Relaxed point defects in MgGeP2 (I-42d)

Each is one defect in a periodic cell, named by the atoms that it adds and removes. Nearby atoms may have rearranged, and its site needn't be the most stable one. Unless it was free, the lattice is the bulk crystal's, which may come from another functional.

Ag in place of one Mg atom (AgGe12Mg11P24, charge +1), relaxed in r2SCAN:
48
Lattice="2.8827 -8.648 -5.3072 2.8827 8.648 -5.3072 8.648 -2.8827 5.3072" pbc="T T T"
Mg 5.794 -2.851 -8.039
P 4.341 -4.444 -6.663
P 7.179 -1.255 -6.664
P 4.313 1.268 -6.668
Ge 5.808 -5.707 -5.355
Mg 8.635 -2.871 -5.356
Ge 5.737 0.003 -5.323
Ge 11.471 0.07 -5.283
Mg 8.648 2.882 -5.306
Ge 5.805 5.702 -5.259
P 4.501 -7.192 -4.115
P 12.787 -4.327 -4.087
P 7.041 -4.296 -3.98
P 4.468 -1.425 -3.961
P 10.224 -1.427 -4.013
P 7.033 1.427 -4.002
P 4.496 4.282 -3.977
Ge 5.75 -8.666 -2.703
Mg 2.861 -5.797 -2.714
Mg 8.652 -5.746 -2.681
Ge 5.755 -2.869 -2.659
Ge 11.523 -2.857 -2.716
Mg 8.616 -0.021 -2.662
Ge 5.773 2.847 -2.666
Mg 2.859 0.005 -2.589
Ge 11.518 2.893 -2.595
Mg 8.698 5.735 -2.57
P 7.186 -7.354 -1.388
P 4.317 -4.173 -1.366
P 10.101 -4.142 -1.363
P 7.196 -1.625 -1.31
P 4.339 1.611 -1.314
P 10.077 1.576 -1.327
P 7.194 4.113 -1.32
P 10.098 -9.885 -1.197
P 1.449 -1.632 -1.196
Mg 11.528 -5.741 -0.011
Ge 8.66 -2.883 0.001
Mg 5.76 -0.022 0.016
Mg 11.525 -0.028 -0.002
Ge 8.62 2.816 -0.016
Ag 11.525 5.761 0.002
P 9.913 -7.169 1.335
P 7.393 -4.324 1.341
P 4.187 -1.481 1.368
P 9.928 -1.457 1.357
P 7.362 1.403 1.362
Ge 8.678 -0.015 2.694

Ag in place of one Mg atom (AgGe12Mg11P24, charge +3), loosely relaxed in r2SCAN:
48
Lattice="2.8827 -8.648 -5.3072 2.8827 8.648 -5.3072 8.648 -2.8827 5.3072" pbc="T T T"
P 6.338 0.998 -8.496
Mg 5.902 -3.02 -7.844
Ge 8.369 -0.196 -7.709
P 4.79 1.029 -6.917
P 4.218 -4.511 -6.554
P 7.283 -1.597 -6.262
Mg 3.097 2.852 -5.564
Ge 6.003 -5.379 -5.542
Ag 14.198 -2.956 -5.324
Ge 5.629 5.812 -5.284
Ge 5.873 -0.151 -5.151
Mg 8.868 -3.137 -5.049
P 12.979 -4.544 -3.998
P 10.464 -1.472 -4.032
P 7.108 1.413 -3.983
P 4.499 4.232 -4.008
P 4.391 -1.369 -3.866
P 6.958 -4.351 -3.788
Mg 2.974 -5.236 -2.951
Ge 11.677 -2.967 -2.783
Mg 8.724 -0.084 -2.758
Ge 5.855 2.87 -2.694
Mg 8.669 -5.862 -2.586
Ge 5.711 -2.752 -2.558
Mg 2.769 0.098 -2.529
P 10.088 -4.059 -1.462
P 10.185 1.541 -1.491
P 10.189 -9.905 -1.434
P 7.087 -7.442 -1.372
P 7.308 4.137 -1.379
P 4.294 -4.032 -1.251
P 1.258 -1.589 -1.318
P 7.193 -1.476 -1.304
P 4.347 1.688 -1.307
Ge 8.769 2.789 -0.169
Ge 8.697 -8.641 -0.139
Mg 11.508 -5.57 -0.071
Ge 8.662 -2.797 -0.078
Mg 5.749 -5.739 -0.037
Mg 5.723 0.087 0.108
P 9.83 -7.02 1.109
P 7.324 -4.199 1.212
P 10.068 -1.406 1.161
P 3.908 -1.29 1.316
P 7.491 1.519 1.317
Ge 8.554 -5.673 2.507
Mg 5.683 -2.763 2.545
Ge 8.75 -0.024 2.502

Ag in place of one Mg atom (AgGe12Mg11P24, charge -3), relaxed in r2SCAN:
48
Lattice="2.8827 -8.648 -5.3072 2.8827 8.648 -5.3072 8.648 -2.8827 5.3072" pbc="T T T"
Mg 5.8 2.664 -7.962
Mg 5.819 -2.724 -7.892
P 4.333 -4.404 -6.603
P 7.197 -1.043 -6.631
P 4.221 1.287 -6.545
Mg 8.564 -2.754 -5.429
Ag 2.873 -8.548 -5.261
Ge 5.777 -5.697 -5.251
Mg 8.608 2.708 -5.334
Ge 5.514 -0.188 -5.183
Mg 2.903 -2.862 -5.147
P 4.619 -7.259 -4.01
P 7.055 -4.218 -3.977
P 12.825 -4.244 -3.966
P 10.239 -1.435 -4.033
P 6.897 1.385 -3.984
P 4.47 4.395 -3.953
P 4.239 -1.423 -3.543
Ge 5.949 -8.798 -2.785
Mg 8.655 -5.699 -2.67
Mg 8.615 0.003 -2.737
Ge 5.759 2.931 -2.687
Ge 5.707 -2.904 -2.569
Ge 11.503 -2.853 -2.64
Ge 11.538 2.827 -2.641
Mg 2.701 0.081 -2.305
P 10.116 -9.912 -1.352
P 7.28 -7.383 -1.414
P 7.298 -1.662 -1.359
P 7.196 4.249 -1.367
P 4.312 -4.286 -1.324
P 10.126 -4.168 -1.268
P 10.011 1.615 -1.335
P 4.331 1.734 -1.299
P 1.299 -1.673 -1.203
Mg 5.868 0.066 -0.195
Ge 2.905 -2.922 -0.07
Ge 8.67 -8.645 -0.041
Ge 8.668 -2.908 0.046
Mg 11.48 0.051 0.046
Ge 8.648 2.991 -0.004
P 4.355 -1.467 1.009
P 7.368 -4.418 1.297
P 7.367 1.507 1.283
P 9.95 -7.294 1.378
P 9.913 -1.424 1.409
Mg 5.809 -2.854 2.553
Ge 8.625 0.078 2.666

Ag in place of one Mg atom (AgGe12Mg11P24, atomic moments summing to 0.6 μB), relaxed in r2SCAN:
48
Lattice="2.8827 -8.648 -5.3072 2.8827 8.648 -5.3072 8.648 -2.8827 5.3072" pbc="T T T"
Mg 5.78 -2.853 -8.018
P 4.339 -4.467 -6.656
P 7.195 -1.256 -6.654
P 4.316 1.267 -6.651
Ge 5.788 -5.732 -5.328
Mg 8.646 -2.868 -5.337
Ge 5.752 0.004 -5.316
Ge 5.785 5.73 -5.297
Ag 2.882 8.644 -5.306
P 4.495 -7.204 -4.067
P 7.049 -4.302 -3.984
P 12.799 -4.314 -4.047
P 4.475 -1.427 -3.968
P 10.244 -1.429 -3.999
P 7.04 1.436 -3.992
P 4.496 4.301 -3.985
Ge 5.754 -8.649 -2.695
Mg 2.874 -5.798 -2.703
Mg 8.649 -5.755 -2.666
Ge 5.76 -2.878 -2.665
Ge 11.53 -2.877 -2.694
Mg 8.635 -0.009 -2.656
Ge 5.77 2.866 -2.664
Mg 2.855 0.002 -2.607
Ge 11.534 2.891 -2.619
Mg 8.686 5.75 -2.6
P 7.195 -7.37 -1.361
P 4.322 -4.169 -1.358
P 10.096 -4.146 -1.343
P 7.2 -1.623 -1.319
P 4.333 1.617 -1.321
P 10.079 1.602 -1.324
P 7.199 4.132 -1.323
P 10.102 -9.907 -1.248
P 1.437 -1.618 -1.248
Ge 8.626 -8.611 0.005
Mg 5.769 -5.764 -0.006
Mg 11.533 -5.757 -0.008
Ge 8.655 -2.884 0.003
Mg 5.758 -0.014 0.009
Mg 11.523 -0.014 -0.004
Ge 8.631 2.855 0.002
P 9.919 -7.186 1.333
P 7.386 -4.326 1.334
P 4.173 -1.471 1.349
P 9.921 -1.445 1.344
P 7.365 1.419 1.345
Ge 8.654 -0.011 2.681

Ag in place of one Mg atom (AgGe12Mg11P24, charge +2, atomic moments summing to 0.5 μB), relaxed in r2SCAN:
48
Lattice="2.8827 -8.648 -5.3072 2.8827 8.648 -5.3072 8.648 -2.8827 5.3072" pbc="T T T"
Mg 5.794 -2.855 -8.037
Ge 8.632 -0.025 -7.991
P 4.342 -4.445 -6.664
P 7.165 -1.251 -6.664
P 4.325 1.272 -6.666
Mg 8.628 -2.875 -5.364
Ge 5.814 -5.707 -5.348
Ag 14.401 -2.89 -5.288
Ge 5.735 0.007 -5.304
Ge 11.473 0.066 -5.255
Ge 5.801 5.707 -5.234
P 4.503 -7.205 -4.129
P 12.783 -4.314 -4.102
P 7.038 -4.289 -3.98
P 4.466 -1.432 -3.966
P 10.226 -1.443 -4.019
P 7.044 1.431 -4.01
P 4.495 4.276 -3.974
Mg 2.863 -5.798 -2.716
Mg 8.659 -5.739 -2.685
Ge 11.525 -2.847 -2.691
Mg 8.615 -0.021 -2.661
Ge 5.778 2.841 -2.662
Ge 5.754 -2.863 -2.648
Mg 2.862 0.009 -2.594
Ge 11.507 2.895 -2.589
Mg 8.696 5.722 -2.578
P 7.207 -7.364 -1.398
P 4.297 -4.158 -1.376
P 10.097 -4.136 -1.365
P 7.205 -1.627 -1.312
P 4.338 1.612 -1.321
P 10.076 1.574 -1.33
P 7.197 4.11 -1.325
P 10.095 -9.894 -1.214
P 1.449 -1.627 -1.208
Mg 5.76 -5.765 -0.013
Mg 11.525 -5.738 -0.016
Ge 8.661 -2.879 0.012
Mg 5.763 -0.02 0.01
Mg 11.526 -0.026 0
Ge 8.616 2.809 -0.009
P 9.916 -7.161 1.336
P 7.391 -4.335 1.323
P 4.19 -1.469 1.366
P 9.93 -1.452 1.354
P 7.361 1.397 1.359
Ge 8.682 -0.016 2.7

Tl in place of one Mg atom (Ge12Mg11P24Tl, charge +1), loosely relaxed in r2SCAN:
48
Lattice="2.8827 -8.648 -5.3072 2.8827 8.648 -5.3072 8.648 -2.8827 5.3072" pbc="T T T"
Mg 5.79 -2.921 -7.917
Ge 8.651 -0.032 -7.942
Mg 5.728 2.917 -7.923
P 4.306 -4.519 -6.619
P 7.205 -1.277 -6.618
P 4.329 1.264 -6.624
Ge 5.774 -5.767 -5.32
Mg 8.641 -2.894 -5.288
Ge 5.772 0 -5.3
Ge 11.522 0.004 -5.294
Ge 5.762 5.759 -5.294
Tl 2.885 8.644 -5.303
P 7.027 -4.338 -3.967
P 10.269 -1.452 -3.985
P 4.497 -1.448 -3.995
P 7.043 1.444 -3.979
P 4.487 4.319 -3.983
P 4.501 -7.165 -3.916
P 12.794 -4.373 -3.923
Mg 8.651 -5.772 -2.658
Ge 5.759 -2.88 -2.66
Mg 2.91 0.026 -2.698
Mg 8.653 -0.002 -2.661
Ge 5.767 2.88 -2.662
Mg 8.611 5.734 -2.7
Ge 11.527 -2.868 -2.637
P 10.044 -9.912 -1.385
P 1.474 -1.626 -1.391
P 7.211 -7.393 -1.331
P 4.317 -4.134 -1.32
P 10.085 -4.149 -1.333
P 7.206 -1.613 -1.34
P 4.325 1.613 -1.332
P 10.093 1.622 -1.33
P 7.196 4.156 -1.326
Mg 5.756 -5.773 -0.019
Mg 11.525 -5.758 -0.009
Ge 8.641 -2.88 -0.016
Mg 5.772 0.002 -0.016
Mg 11.527 0.001 -0.008
Ge 8.636 2.878 -0.025
P 9.918 -7.198 1.32
P 7.365 -4.322 1.3
P 4.144 -1.426 1.309
P 9.919 -1.446 1.31
P 7.381 1.442 1.318
Ge 8.615 -5.769 2.619
Ge 8.666 -0.003 2.624

Tl in place of one Mg atom (Ge12Mg11P24Tl, charge -1), loosely relaxed in r2SCAN:
48
Lattice="2.8827 -8.648 -5.3072 2.8827 8.648 -5.3072 8.648 -2.8827 5.3072" pbc="T T T"
Mg 5.793 -2.899 -7.948
Ge 8.584 -0.005 -7.929
Mg 5.767 2.839 -7.945
P 4.377 -4.52 -6.599
P 7.196 -1.302 -6.571
P 4.325 1.228 -6.605
Mg 2.91 -2.896 -5.316
Mg 8.665 -2.918 -5.264
Ge 5.758 -0.027 -5.254
Ge 11.4 0.084 -5.317
Mg 2.888 2.861 -5.302
Ge 5.747 5.73 -5.277
Ge 5.783 -5.787 -5.225
Mg 8.548 2.957 -5.142
P 4.454 -7.234 -3.989
P 7.084 -4.365 -3.895
P 12.874 -4.316 -3.949
P 4.5 -1.48 -3.923
P 10.271 -1.469 -3.947
P 7.019 1.401 -3.887
P 4.49 4.27 -3.947
Mg 8.657 -5.954 -2.582
Ge 5.79 -2.918 -2.591
Ge 11.548 -2.939 -2.644
Mg 8.66 -0.037 -2.596
Ge 5.767 2.867 -2.585
Mg 2.932 -0.032 -2.549
P 9.447 -9.082 -2.075
P 7.257 4.203 -1.358
P 4.308 -4.179 -1.29
P 10.077 -4.196 -1.327
P 1.479 -1.682 -1.3
P 10.135 1.621 -1.348
P 6.973 -7.29 -1.22
P 7.199 -1.616 -1.237
P 4.372 1.594 -1.213
Ge 8.74 2.961 -0.051
Ge 8.68 -2.907 0.028
Mg 5.807 -0.005 0.196
P 9.948 -7.249 1.284
P 7.501 1.55 1.255
P 7.422 -4.317 1.386
P 4.11 -1.472 1.363
P 9.991 -1.488 1.365
Ge 8.726 -5.805 2.639
Ge 8.734 0.067 2.576
Mg 5.837 -2.812 2.684
Tl 8.328 -2.585 4.834

Tl in place of one Mg atom (Ge12Mg11P24Tl, charge -3), loosely relaxed in r2SCAN:
48
Lattice="2.8827 -8.648 -5.3072 2.8827 8.648 -5.3072 8.648 -2.8827 5.3072" pbc="T T T"
Mg 5.732 -2.957 -8.058
Ge 8.674 0.047 -7.735
Mg 5.623 2.9 -7.583
P 4.274 -4.46 -6.672
P 7.167 -1.367 -6.657
P 4.186 1.11 -6.591
Mg 8.663 -2.945 -5.388
Ge 5.754 -0.078 -5.337
Ge 5.588 -5.963 -5.221
Ge 11.73 -0.169 -5.221
Tl 3.382 -8.222 -4.787
P 7.108 1.443 -4.206
P 12.781 -4.37 -4.093
P 7.011 -4.313 -4.12
P 4.535 4.324 -4.118
P 10.292 -1.55 -3.993
P 4.463 -1.448 -3.967
Mg 8.662 -0.002 -2.798
Ge 5.837 2.826 -2.821
P 5.006 -6.481 -2.684
Mg 8.469 -5.83 -2.704
Ge 11.477 -3.068 -2.679
Ge 5.787 -2.909 -2.716
Mg 2.885 0.079 -2.659
P 7.233 4.154 -1.472
P 7.213 -1.577 -1.4
P 1.366 -1.523 -1.368
P 10.058 1.61 -1.399
P 4.348 1.735 -1.446
P 10.202 -10.019 -1.348
P 9.994 -4.267 -1.329
P 7.442 -7.558 -1.152
P 4.327 -4.008 -1.243
Mg 5.806 -5.835 -0.296
Ge 8.623 -2.871 -0.052
Mg 5.681 0.046 -0.148
Ge 8.586 2.868 -0.064
Mg 11.512 -5.817 0.02
Ge 2.853 -2.716 -0.042
Mg 11.485 -0.003 -0.045
P 7.318 -4.354 1.209
P 9.877 -1.407 1.291
P 4.087 -1.298 1.338
P 7.271 1.435 1.257
P 10 -7.283 1.451
Ge 8.63 -5.736 2.602
Mg 5.766 -2.829 2.551
Ge 8.591 0.054 2.627

Tl in place of one Mg atom (Ge12Mg11P24Tl, charge -2, atomic moments summing to 0.4 μB), relaxed in r2SCAN:
48
Lattice="2.8827 -8.648 -5.3072 2.8827 8.648 -5.3072 8.648 -2.8827 5.3072" pbc="T T T"
Mg 5.722 -2.96 -8.022
Ge 8.696 0.009 -7.815
Mg 5.697 2.867 -7.765
P 7.155 -1.32 -6.687
P 4.282 -4.496 -6.627
P 4.237 1.162 -6.636
Mg 8.703 -2.843 -5.418
Ge 5.752 -0.04 -5.339
Ge 5.729 -5.795 -5.211
Ge 11.691 -0.143 -5.244
Tl 3.277 -8.313 -4.824
P 7.091 1.451 -4.153
P 7.091 -4.19 -4.091
P 4.501 4.306 -4.071
P 12.758 -4.396 -4.045
P 10.298 -1.513 -3.976
P 4.463 -1.422 -3.977
P 5.125 -6.493 -2.937
Mg 8.652 -0.003 -2.763
Ge 5.797 2.834 -2.766
Mg 8.483 -5.798 -2.688
Ge 11.482 -3.034 -2.669
Ge 5.776 -2.86 -2.698
Mg 2.856 0.043 -2.646
P 10.152 -10.026 -1.358
P 1.362 -1.569 -1.364
P 7.209 -1.573 -1.361
P 10.046 1.603 -1.375
P 4.322 1.674 -1.376
P 7.205 4.14 -1.425
P 10.012 -4.24 -1.319
P 4.298 -4.04 -1.298
P 7.387 -7.54 -1.19
Mg 5.774 -5.823 -0.303
Mg 5.709 0.018 -0.065
Mg 11.493 -0.013 -0.057
Mg 11.509 -5.799 0.028
Ge 8.623 -2.88 -0.031
Ge 2.833 -2.784 -0.041
Ge 8.576 2.854 -0.037
P 7.317 -4.375 1.208
P 4.093 -1.377 1.322
P 9.888 -1.421 1.301
P 7.29 1.428 1.313
P 9.974 -7.27 1.41
Ge 8.612 -5.762 2.607
Mg 5.759 -2.888 2.563
Ge 8.6 0.007 2.648

Tl in place of one Mg atom (Ge12Mg11P24Tl, atomic moments summing to 0.5 μB), relaxed in r2SCAN:
48
Lattice="2.8827 -8.648 -5.3072 2.8827 8.648 -5.3072 8.648 -2.8827 5.3072" pbc="T T T"
Mg 5.796 -2.899 -7.9
Mg 5.736 2.901 -7.935
P 4.311 -4.489 -6.61
P 7.214 -1.246 -6.614
P 4.315 1.28 -6.601
Ge 5.756 -5.751 -5.286
Mg 8.649 -2.853 -5.282
Ge 5.773 0.014 -5.286
Mg 8.646 2.878 -5.264
P 7.039 -4.298 -3.977
P 4.493 -1.429 -3.981
P 10.265 -1.415 -3.972
P 4.49 4.331 -3.97
P 4.484 -7.163 -3.939
P 7.037 1.449 -3.936
P 12.737 -4.399 -3.836
Ge 5.753 -8.634 -2.65
Mg 2.917 0.058 -2.693
Mg 8.611 5.774 -2.661
Mg 8.636 -5.748 -2.648
Ge 5.755 -2.881 -2.649
Ge 11.509 -2.855 -2.62
Mg 8.656 0.009 -2.617
Ge 5.759 2.898 -2.634
P 1.612 -1.712 -1.462
P 9.981 -9.814 -1.399
P 7.168 -7.342 -1.32
P 4.36 -4.186 -1.307
P 10.058 -4.118 -1.305
P 7.188 -1.608 -1.315
P 4.315 1.637 -1.306
P 10.094 1.651 -1.294
P 7.194 4.179 -1.306
Ge 8.615 -8.593 -0.003
Mg 11.518 -5.731 -0.006
Ge 2.921 -2.922 0
Ge 8.611 -2.872 0.029
Mg 5.74 -0.006 -0.003
Mg 11.514 0.012 0.024
Ge 8.614 2.897 0.021
P 9.918 -7.195 1.317
P 4.136 -1.432 1.321
P 9.891 -1.42 1.347
P 7.341 1.443 1.314
P 7.362 -4.313 1.373
Ge 8.653 -5.777 2.641
Ge 8.632 0.044 2.646
Tl 8.612 -2.967 5.195

V in place of one Ge atom (Ge11Mg12P24V, charge +1), relaxed in r2SCAN:
48
Lattice="2.8827 -8.648 -5.3072 2.8827 8.648 -5.3072 8.648 -2.8827 5.3072" pbc="T T T"
Mg 5.74 -2.841 -7.888
Mg 5.769 2.836 -7.894
P 4.324 -4.509 -6.619
P 7.213 -1.159 -6.568
P 4.269 1.187 -6.584
Ge 5.747 -5.796 -5.306
Mg 8.618 -2.902 -5.303
V 5.736 0.007 -5.305
Mg 8.686 2.869 -5.279
P 4.484 -7.228 -3.967
P 7.036 -4.365 -3.979
P 12.805 -4.318 -3.987
P 4.613 -1.497 -4.048
P 10.235 -1.44 -4.013
P 6.914 1.473 -4.034
P 4.46 4.385 -3.968
Ge 5.818 -8.618 -2.672
Mg 8.671 -5.783 -2.657
Ge 11.471 -2.911 -2.686
Mg 2.922 -0.01 -2.74
Mg 8.609 0.003 -2.72
Ge 5.789 -2.964 -2.608
Ge 5.713 2.946 -2.626
P 1.48 -1.615 -1.369
P 10.058 1.629 -1.377
P 10.111 -9.921 -1.331
P 7.232 -7.376 -1.303
P 4.322 -4.175 -1.276
P 10.077 -4.16 -1.308
P 7.209 -1.623 -1.344
P 4.316 1.602 -1.335
P 7.201 4.164 -1.32
Ge 8.673 -8.667 -0.001
Mg 11.503 -5.795 0.01
Ge 2.887 -2.858 0.008
Ge 8.65 -2.867 0.001
Mg 0.022 -0.019 -0.031
Mg 5.779 0.001 -0.012
Mg 11.506 0.058 -0.011
Ge 8.647 2.879 -0.001
P 7.392 -4.314 1.33
P 4.175 -1.435 1.333
P 9.937 -1.429 1.31
P 7.388 1.43 1.319
P 9.937 -7.249 1.366
Ge 8.662 -5.768 2.635
Ge 8.663 -0.005 2.646
Mg 5.778 -2.88 2.661

V in place of one Ge atom (Ge11Mg12P24V, charge -1, atomic moments summing to 1.7 μB), loosely relaxed in r2SCAN:
48
Lattice="2.8827 -8.648 -5.3072 2.8827 8.648 -5.3072 8.648 -2.8827 5.3072" pbc="T T T"
Mg 5.772 -2.838 -7.921
Mg 5.749 2.831 -7.906
P 4.318 -4.495 -6.633
P 7.244 -1.23 -6.649
P 4.259 1.245 -6.621
Ge 5.753 -5.771 -5.302
Mg 2.877 -2.881 -5.287
Mg 8.591 -2.872 -5.319
V 5.748 -0.007 -5.307
Ge 11.527 -0.007 -5.308
Mg 8.666 2.836 -5.261
Ge 5.776 5.75 -5.295
Mg 2.89 8.636 -5.301
P 4.497 -7.219 -3.974
P 7.03 -4.344 -3.965
P 12.79 -4.309 -3.968
P 4.521 -1.504 -3.976
P 10.209 -1.429 -4.015
P 6.99 1.475 -3.977
P 4.473 4.353 -3.964
Ge 5.802 -8.679 -2.687
Mg 8.659 -5.774 -2.665
Ge 11.49 -2.844 -2.675
Mg 2.924 -0.03 -2.685
Mg 8.608 0.024 -2.691
Ge 5.73 -2.934 -2.627
Ge 5.779 2.922 -2.644
P 10.101 -9.916 -1.327
P 7.225 -7.384 -1.34
P 4.328 -4.206 -1.273
P 10.086 -4.154 -1.333
P 1.457 -1.624 -1.321
P 7.217 -1.648 -1.346
P 4.32 1.641 -1.339
P 10.076 1.624 -1.338
P 7.198 4.187 -1.295
Mg 5.785 0.006 -0.065
Ge 8.658 -2.884 0
Mg 11.533 0.022 -0.014
Ge 8.651 2.9 0.001
P 9.935 -7.231 1.34
P 7.391 -4.328 1.333
P 4.206 -1.439 1.281
P 9.941 -1.444 1.329
P 7.378 1.432 1.304
Ge 8.658 -0.003 2.639
Ge 8.664 -5.775 2.651
Mg 5.771 -2.884 2.654

V in place of one Ge atom (Ge11Mg12P24V, charge -3, atomic moments summing to 2.6 μB), relaxed in r2SCAN:
48
Lattice="2.8827 -8.648 -5.3072 2.8827 8.648 -5.3072 8.648 -2.8827 5.3072" pbc="T T T"
Mg 5.772 -0.019 -10.56
Mg 5.771 -2.802 -7.912
Mg 5.747 2.788 -7.89
P 4.311 -4.488 -6.657
P 7.236 -1.216 -6.672
P 4.277 1.237 -6.61
Ge 5.75 -5.778 -5.329
Mg 2.873 -2.882 -5.286
Mg 8.567 -2.819 -5.334
V 5.765 -0.018 -5.26
Mg 2.918 2.886 -5.329
Ge 5.777 5.739 -5.297
Mg 8.659 2.809 -5.228
P 4.522 -7.221 -3.966
P 7.034 -4.344 -4.009
P 4.484 -1.533 -3.964
P 10.189 -1.393 -4.023
P 4.45 4.374 -3.951
P 12.768 -4.295 -3.934
P 7.021 1.475 -3.933
Ge 5.823 -8.709 -2.683
Mg 8.655 -5.766 -2.702
Mg 2.938 -0.031 -2.708
Mg 8.6 0.035 -2.682
Ge 5.823 2.964 -2.663
Ge 5.688 -2.981 -2.644
Ge 11.472 -2.799 -2.65
Mg 8.645 5.768 -2.644
P 7.241 -7.348 -1.352
P 7.217 -1.679 -1.386
P 4.326 1.663 -1.376
P 10.099 -9.928 -1.297
P 10.063 -4.177 -1.333
P 1.457 -1.604 -1.315
P 10.095 1.621 -1.324
P 4.313 -4.26 -1.239
P 7.209 4.216 -1.248
Mg 5.793 0.002 -0.132
Ge 8.635 -8.63 -0.003
Ge 8.64 -2.901 -0.01
Ge 8.667 2.906 0.011
P 4.242 -1.44 1.241
P 9.947 -7.235 1.349
P 7.381 -4.326 1.349
P 9.932 -1.448 1.313
P 7.375 1.412 1.287
Ge 8.646 -0.021 2.638
Ge 8.668 -5.773 2.656

V in place of one Ge atom (Ge11Mg12P24V, charge -2, atomic moments summing to 2.2 μB), loosely relaxed in r2SCAN:
48
Lattice="2.8827 -8.648 -5.3072 2.8827 8.648 -5.3072 8.648 -2.8827 5.3072" pbc="T T T"
Mg 5.769 -0.014 -10.574
Mg 5.777 -2.813 -7.926
Mg 5.748 2.791 -7.892
P 4.32 -4.493 -6.653
P 7.19 -1.184 -6.665
P 4.295 1.208 -6.613
Ge 5.751 -5.774 -5.317
Mg 8.544 -2.819 -5.347
Ge 11.518 0.005 -5.308
Mg 2.926 2.88 -5.342
Mg 8.698 2.852 -5.265
Ge 5.784 5.742 -5.3
V 5.759 0.003 -5.211
P 4.518 -7.221 -3.971
P 7.022 -4.334 -3.987
P 12.768 -4.304 -3.954
P 4.46 -1.553 -3.987
P 10.189 -1.417 -4.032
P 7.061 1.529 -3.962
P 4.481 4.351 -3.958
Ge 5.812 -8.702 -2.674
Mg 8.654 -5.765 -2.692
Ge 11.476 -2.816 -2.655
Mg 2.92 -0.043 -2.694
Mg 8.617 0.036 -2.688
Ge 5.702 -2.943 -2.64
Ge 5.804 2.928 -2.643
Mg 8.643 5.762 -2.638
P 7.245 -7.364 -1.353
P 7.219 -1.662 -1.366
P 10.102 -9.92 -1.315
P 4.326 -4.23 -1.272
P 10.067 -4.17 -1.337
P 1.452 -1.62 -1.309
P 4.323 1.638 -1.35
P 10.09 1.62 -1.321
P 7.18 4.206 -1.262
Mg 5.79 -0.004 -0.085
Mg 11.498 -5.787 0.007
Ge 8.656 -2.893 -0.007
Ge 8.654 2.906 0.002
P 4.225 -1.45 1.263
P 9.945 -1.442 1.313
P 7.379 1.424 1.294
P 9.936 -7.245 1.352
P 7.394 -4.314 1.35
Ge 8.657 -0.013 2.635
Ge 8.668 -5.777 2.654

V in place of one Ge atom (Ge11Mg12P24V, atomic moments summing to 0.9 μB), relaxed in r2SCAN:
48
Lattice="2.8827 -8.648 -5.3072 2.8827 8.648 -5.3072 8.648 -2.8827 5.3072" pbc="T T T"
Mg 5.759 -2.85 -7.91
Mg 5.767 2.834 -7.89
P 4.325 -4.508 -6.627
P 7.225 -1.187 -6.633
P 4.28 1.189 -6.613
Ge 5.751 -5.793 -5.304
Mg 8.594 -2.89 -5.318
V 5.747 -0.023 -5.306
Mg 8.681 2.833 -5.265
P 4.491 -7.225 -3.967
P 7.042 -4.37 -3.978
P 12.8 -4.323 -3.982
P 4.574 -1.501 -3.991
P 10.231 -1.444 -4.029
P 6.934 1.458 -4.008
P 4.469 4.369 -3.975
Ge 5.821 -8.653 -2.687
Mg 8.668 -5.791 -2.664
Ge 11.484 -2.888 -2.686
Mg 2.917 -0.023 -2.717
Mg 8.618 0.008 -2.722
Ge 5.773 -2.962 -2.623
Ge 5.739 2.928 -2.641
P 7.223 -1.638 -1.357
P 10.069 1.619 -1.362
P 10.116 -9.928 -1.332
P 7.238 -7.387 -1.322
P 4.339 -4.198 -1.266
P 10.082 -4.168 -1.329
P 1.472 -1.622 -1.345
P 4.315 1.615 -1.343
P 7.196 4.172 -1.314
Mg 5.789 -0.001 -0.051
Ge 8.673 -8.666 -0.005
Mg 11.52 -5.776 0.014
Ge 2.899 -2.88 0.007
Ge 8.656 -2.883 -0.009
Mg 0.02 -0.022 -0.01
Mg 11.536 0.03 -0.025
Ge 8.648 2.886 -0.007
P 7.397 -4.328 1.329
P 4.205 -1.441 1.298
P 9.941 -1.441 1.306
P 7.388 1.424 1.305
P 9.945 -7.243 1.355
Ge 8.668 -5.775 2.644
Ge 8.666 -0.01 2.638
Mg 5.778 -2.889 2.655

Cr in place of one Ge atom (CrGe11Mg12P24, charge +2), relaxed in r2SCAN:
48
Lattice="2.8827 -8.648 -5.3072 2.8827 8.648 -5.3072 8.648 -2.8827 5.3072" pbc="T T T"
Mg 5.73 -2.844 -7.879
Mg 5.771 2.825 -7.86
P 4.329 -4.51 -6.609
P 7.182 -1.116 -6.511
P 4.286 1.123 -6.532
Ge 5.743 -5.807 -5.304
Mg 8.632 -2.918 -5.311
Cr 5.732 0.004 -5.311
P 4.685 -1.477 -4.107
P 6.854 1.449 -4.108
P 4.468 -7.228 -3.958
P 7.032 -4.365 -3.982
P 12.819 -4.329 -4.004
P 10.246 -1.452 -4.012
P 4.454 4.381 -3.982
Mg 2.928 0.005 -2.774
Mg 8.603 -0.003 -2.752
Ge 5.813 -8.599 -2.671
Ge 11.479 -2.942 -2.697
Mg 8.675 -5.781 -2.639
Ge 5.809 -2.967 -2.591
Ge 5.694 2.943 -2.63
P 1.498 -1.607 -1.394
P 10.04 1.637 -1.404
P 10.117 -9.917 -1.337
P 7.218 -7.383 -1.275
P 4.315 -4.157 -1.271
P 10.094 -4.159 -1.284
P 7.208 -1.604 -1.342
P 4.317 1.589 -1.334
P 7.202 4.149 -1.343
Mg 0.031 -0.019 -0.051
Ge 8.686 -8.676 0.005
Mg 5.814 -5.755 0.035
Mg 11.495 -5.82 0.032
Ge 8.656 -2.851 -0.002
Ge 2.881 -2.839 0.015
Mg 5.775 0.001 0.01
Mg 11.488 0.073 -0.035
Ge 8.639 2.87 -0.005
P 7.403 -4.297 1.329
P 9.937 -1.412 1.3
P 7.383 1.436 1.331
P 9.933 -7.266 1.395
P 4.163 -1.435 1.359
Ge 8.661 -5.759 2.632
Ge 8.666 0.005 2.648
Mg 5.785 -2.876 2.666
